Relaxed structures from a DFT study of the aqueous cleavage of the Zr-O bond of ZrF3-OZr(OH)3 (a cluster model of ZrO2) by HF2⁻; 3 further explicit waters

They can include metastable forms and fragments. Learned potentials proposed many of the starting structures.

The reactants' complex (5 F, 10 H, 7 O and 2 Zr atoms, charge -1, singlet), relaxed in B3LYP-D4 in a continuum of water:
24
pbc="F F F"
O -1.553 -0.364 0.028
Zr 0.612 -1.219 0.317
O 0.74 0.681 1.555
O 2.412 -1.778 0.955
O 1.136 -0.135 -1.309
Zr 0.329 0.835 -2.757
F 1.562 2.184 -3.548
F 0.581 -0.371 -4.32
F -1.628 0.389 -2.703
F -1.242 2.111 0.673
F 0.218 -0.118 3.886
O -0.046 -2.888 -0.519
O -0.322 -1.904 2.29
O -0.364 2.614 -1.586
H -1.811 -0.342 -0.914
H 0.051 1.351 1.29
H 3.152 -1.272 1.319
H -1.579 0.598 0.308
H -0.868 -3.378 -0.652
H 0.58 0.489 2.539
H -1.27 -2.106 2.278
H -0.161 -1.219 3.049
H -0.744 2.453 -0.642
H 0.215 3.39 -1.538

The products' complex (5 F, 10 H, 7 O and 2 Zr atoms, charge -1, singlet), relaxed in B3LYP-D4 in a continuum of water:
24
pbc="F F F"
O -1.986 2.221 -2.026
Zr -0.24 1.298 -1.69
O -0.827 1.642 0.484
O 0.968 2.879 -1.906
O 1.517 0.399 -0.63
Zr 0.205 -1.74 2.529
F 0.232 -3.745 2.414
F -1.175 -1.761 4.011
F -1.397 -1.655 1.213
F 0.202 0.322 2.464
F 1.681 -1.697 3.895
O -1.095 -0.749 -1.181
O 0.021 0.465 -3.491
O 1.511 -1.624 0.889
H -2.543 2.721 -1.414
H -1.764 1.773 0.697
H 1.925 2.934 -1.772
H -0.423 1.142 1.244
H -0.843 -1.505 -1.734
H -1.213 -1.093 -0.252
H -0.344 -0.361 -3.837
H 1.514 -0.438 -0.018
H 1.847 -2.408 0.432
H 2.229 0.98 -0.323

An intermediate (5 F, 10 H, 7 O and 2 Zr atoms, charge -1, singlet), relaxed in B3LYP-D4 in a continuum of water:
24
pbc="F F F"
O -1.417 0.98 -2.281
Zr -0.279 0.897 -0.249
O -2.424 1.006 0.472
O 1.394 0.588 -1.371
O 0.447 0.209 1.423
Zr 1.632 -1.263 2.143
F 3.042 -2.721 2.326
F 2.845 0.021 3.107
F 0.632 -1.72 3.806
F 0.514 -2.647 1.073
F -3.775 1.355 -1.549
O -0.179 2.887 -0.055
O -0.95 -1.3 -0.61
O 2.822 -0.907 0.225
H -1.097 1.662 -2.892
H -2.737 0.235 0.971
H 1.459 0.494 -2.331
H -2.41 1.159 -2.127
H -0.713 3.489 0.48
H -3.094 1.156 -0.306
H -0.924 -1.644 -1.516
H -0.432 -1.929 -0.041
H 3.288 -1.638 -0.208
H 2.355 -0.369 -0.49

An intermediate (5 F, 10 H, 7 O and 2 Zr atoms, charge -1, singlet), relaxed in B3LYP-D4 in a continuum of water:
24
pbc="F F F"
O 1.731 0.653 1.304
Zr -0.029 1.744 0.295
O 1.187 2.907 -0.815
O -0.095 2.94 1.889
O 0.305 0.033 -1.025
Zr -0.961 -1.522 -1.849
F -1.97 -1.631 -0.058
F -2.262 -0.071 -2.397
F 0.037 -1.412 -3.582
F -2.071 -3.035 -2.547
F 0.413 -2.808 -1.057
O -1.154 0.175 1.623
O -1.806 2.022 -0.577
O 1.842 -1.997 1.101
H 1.947 0.9 2.217
H 1.33 2.805 -1.766
H 0.018 2.934 2.848
H 1.317 -2.311 0.329
H -1.513 -0.567 1.069
H -0.61 -0.243 2.309
H -2.121 1.4 -1.26
H 1.446 -2.436 1.869
H 1.249 -0.133 -1.175
H 1.769 -0.348 1.254

An intermediate (5 F, 10 H, 7 O and 2 Zr atoms, charge -1, singlet), relaxed in B3LYP-D4 in a continuum of water:
24
pbc="F F F"
O -2.287 -1.896 0.88
Zr -0.597 -1.269 -0.004
O -0.12 -2.995 -0.918
O -1.724 -0.668 -1.959
O 0.664 -1.121 1.467
Zr 2.003 0.13 2.363
F 0.679 1.713 2.086
F 3.316 1.505 3.132
F 3.395 -1.319 2.585
F 1.257 -0.19 4.212
F 2.786 0.6 0.49
O -1.138 0.92 0.398
O 1.079 -0.248 -1.275
O -1.632 2.043 -2.061
H -2.634 -1.655 1.75
H 0.66 -3.201 -1.451
H -1.458 -1.139 -2.764
H -1.739 0.296 -2.183
H -1.273 1.511 -0.376
H -0.485 1.348 1.012
H 0.815 0.446 -1.899
H -2.432 2.563 -2.237
H 1.785 0.143 -0.692
H -0.922 2.482 -2.557
